Relaxed surfaces of Ba2InBiO6 (Fm-3m)

Miller indices refer to the conventional cell with roughly a = 8.5 Å. A slab's termination, or an adsorbate's site, needn't be the most stable one. Unless it was free, the lattice is the bulk crystal's, which may come from another functional.

A (100) slab (6 Ba, 3 Bi, 3 In and 18 O atoms), relaxed in r2SCAN with the first 10 atoms held:
30
Lattice="5.9842 0 0 0 5.9842 0 0 0 26.4041" pbc="T T F"
O 2.992 2.992 12.131
O 0 0 12.182
Ba 2.992 0 12.157
Ba 0 2.992 12.157
Bi 0 0 14.273
O 1.478 1.478 14.273
O 4.506 1.478 14.273
In 2.992 2.992 14.273
O 1.478 4.506 14.273
O 4.506 4.506 14.273
O 0 0 7.887
O 2.992 2.992 7.94
Ba 2.992 0 8.126
Ba 0 2.992 8.126
In 0 0 10
O 1.515 1.515 10.026
O 4.469 1.515 10.026
Bi 2.992 2.992 10.033
O 1.515 4.469 10.026
O 4.469 4.469 10.026
O 0 0 16.37
Ba 2.992 0 16.437
Ba 0 2.992 16.437
O 2.992 2.992 16.414
O 1.505 1.505 18.399
O 4.479 1.505 18.399
O 1.505 4.479 18.399
O 4.479 4.479 18.399
In 0 0 18.494
Bi 2.992 2.992 18.467

A (110) slab (8 Ba, 4 Bi, 4 In and 24 O atoms), relaxed in r2SCAN with the first 16 atoms held:
40
Lattice="5.9842 0 0 0 8.4629 0 0 0 27.8044" pbc="T T F"
Bi 2.992 0 12.406
Ba 0 2.116 12.406
O 2.992 2.09 12.406
In 2.992 4.231 12.406
Ba 0 6.347 12.406
O 2.992 6.373 12.406
O 1.514 0 13.884
O 4.47 0 13.884
O 1.478 4.231 13.92
O 4.506 4.231 13.92
In 0 0 15.398
O 0 2.141 15.398
Ba 2.992 2.116 15.398
Bi 0 4.231 15.398
O 0 6.322 15.398
Ba 2.992 6.347 15.398
O 1.809 0 8.285
O 4.154 4.231 8.261
Ba 2.919 2.051 9.332
Ba 2.919 6.411 9.332
In 0.151 0 9.426
O 5.964 2.152 9.451
Bi 5.763 4.231 9.464
O 5.964 6.311 9.451
O 1.615 4.231 10.575
O 4.351 0 10.669
O 1.357 0 11.162
O 4.704 4.231 11.198
O 4.273 0 16.607
O 1.635 4.231 16.642
O 4.625 4.231 17.135
O 1.377 0 17.229
Bi 3.213 0 18.341
O 3.012 2.08 18.354
In 2.841 4.231 18.378
O 3.012 6.383 18.354
Ba 0.073 2.18 18.473
Ba 0.073 6.283 18.473
O 4.823 0 19.544
O 1.183 4.231 19.519

A (210) slab (12 Ba, 6 Bi, 6 In and 36 O atoms), relaxed in r2SCAN with the first 24 atoms held:
60
Lattice="8.4629 0 0 -4.2315 9.4618 0 0 0 27.1542" pbc="T T F"
O 0 1.915 11.696
O 4.231 1.87 11.673
Ba -2.116 6.623 11.685
Ba 2.116 6.623 11.685
Bi 0 3.785 12.631
O 2.09 3.785 12.631
In 4.231 3.785 12.631
O 6.373 3.785 12.631
O 0 8.527 12.608
O 4.231 8.504 12.654
Ba 2.116 0.946 13.577
Ba 6.347 0.946 13.577
O 0 5.654 13.566
O 4.231 5.7 13.588
O 0 2.85 14.5
O 4.231 2.827 14.546
O -2.141 7.569 14.523
In 0 7.569 14.523
O 2.141 7.569 14.523
Bi 4.231 7.569 14.523
O 4.231 0.023 15.481
Ba -2.116 4.731 15.469
Ba 2.116 4.731 15.469
O 4.231 9.439 15.458
O 4.078 3.707 8.132
Ba 2.182 8.754 8.15
O 1.977 5.938 8.47
O -2.054 5.36 8.802
O 4.421 0.883 8.932
O -0.296 1.049 8.912
Bi 4.21 5.539 8.852
In -0.035 5.749 8.956
O 4.209 7.492 9.418
Ba 2.085 2.532 9.683
Ba 6.298 2.736 9.826
O 0.002 7.495 9.976
O 0.134 4.533 10.63
In 0.014 0.008 10.692
Bi -0.025 9.432 10.741
O 4.17 4.943 10.806
O 2.102 9.27 10.808
O 2.12 0.028 10.881
O 6.343 1.865 16.273
O 2.13 2.085 16.346
O 0.062 6.411 16.348
Bi 4.257 1.922 16.414
In -0.014 1.885 16.462
O 4.098 6.821 16.524
O 4.23 3.859 17.178
Ba -2.067 8.618 17.328
Ba 2.146 8.822 17.472
O 0.022 3.862 17.736
O 0.296 0.843 18.242
O 4.042 1.009 18.222
In 4.266 5.605 18.198
Bi 0.021 5.815 18.302
O -2.178 5.994 18.352
O 2.254 5.416 18.684
Ba 2.05 2.601 19.005
O 0.154 7.647 19.022

A (311) slab (20 Ba, 10 Bi, 10 In and 60 O atoms), relaxed in r2SCAN with the first 38 atoms held:
100
Lattice="5.9842 0 0 0 19.8473 0 0 0 28.5583" pbc="T T F"
O 0 6.326 12.342
O 2.992 16.25 12.342
O 1.514 1.37 12.373
O 4.47 1.37 12.373
Ba 2.992 6.315 12.365
O 1.478 11.293 12.373
O 4.506 11.293 12.373
Ba 0 16.239 12.365
Bi 2.992 2.706 13.003
Bi 0 12.63 13.003
O 1.514 4.043 13.634
O 4.47 4.043 13.634
Ba 0 9.021 13.641
O 1.478 13.967 13.634
O 4.506 13.967 13.634
Ba 2.992 18.945 13.641
O 2.992 9.011 13.664
O 0 18.934 13.664
In 0 5.413 14.279
In 2.992 15.337 14.279
Ba 0 1.804 14.917
O 2.992 1.815 14.894
O 1.514 6.782 14.925
O 4.47 6.782 14.925
O 0 11.739 14.894
Ba 2.992 11.728 14.917
O 1.478 16.706 14.925
O 4.506 16.706 14.925
Bi 2.992 8.119 15.555
Bi 0 18.043 15.555
O 0 4.5 16.216
Ba 2.992 4.511 16.193
O 1.514 9.456 16.185
O 4.47 9.456 16.185
Ba 0 14.434 16.193
O 2.992 14.424 16.216
O 1.478 19.38 16.185
O 4.506 19.38 16.185
Bi 0 2.034 7.88
O 0.78 12.82 8.243
O 5.204 12.82 8.243
O 1.546 3.037 8.721
O 4.438 3.037 8.721
O 0 8.331 8.662
O 2.992 18.279 8.696
Ba 2.992 8.308 8.828
Ba 0 17.998 8.789
In 2.992 4.473 9.264
In 0 14.461 9.278
O 0 0.699 9.495
O 1.428 15.87 9.746
O 4.556 15.87 9.746
O 1.573 5.906 9.804
O 4.411 5.906 9.804
O 2.992 10.721 9.825
Ba 0 10.789 9.777
Ba 2.992 0.865 9.963
Bi 0 7.215 10.377
Bi 2.992 17.134 10.407
Ba 2.992 13.236 10.961
O 0 13.511 11.115
O 1.476 18.463 11.115
O 4.508 18.463 11.115
O 2.992 3.601 11.162
Ba 0 3.74 11.155
O 1.497 8.463 11.162
O 4.487 8.463 11.162
In 2.992 9.898 11.728
In 0 0.005 11.752
In 2.992 0.928 16.83
In 0 10.821 16.807
O 1.497 2.363 17.396
O 4.487 2.363 17.396
Ba 0 7.086 17.404
O 2.992 7.224 17.396
O 1.476 12.21 17.443
O 4.508 12.21 17.443
O 0 17.162 17.443
Ba 2.992 17.437 17.598
Bi 0 3.61 18.181
Bi 2.992 13.539 18.152
Ba 2.992 9.961 18.595
O 2.992 0.105 18.733
Ba 0 0.037 18.781
O 1.573 4.92 18.755
O 4.411 4.92 18.755
O 1.428 14.803 18.812
O 4.556 14.803 18.812
O 0 10.127 19.063
In 2.992 6.353 19.294
In 0 16.212 19.28
Ba 2.992 2.518 19.731
O 1.546 7.789 19.837
O 4.438 7.789 19.837
Ba 0 12.675 19.77
O 0 2.494 19.896
O 2.992 12.395 19.863
O 0.78 17.853 20.316
O 5.204 17.853 20.316
Bi 0 8.792 20.679
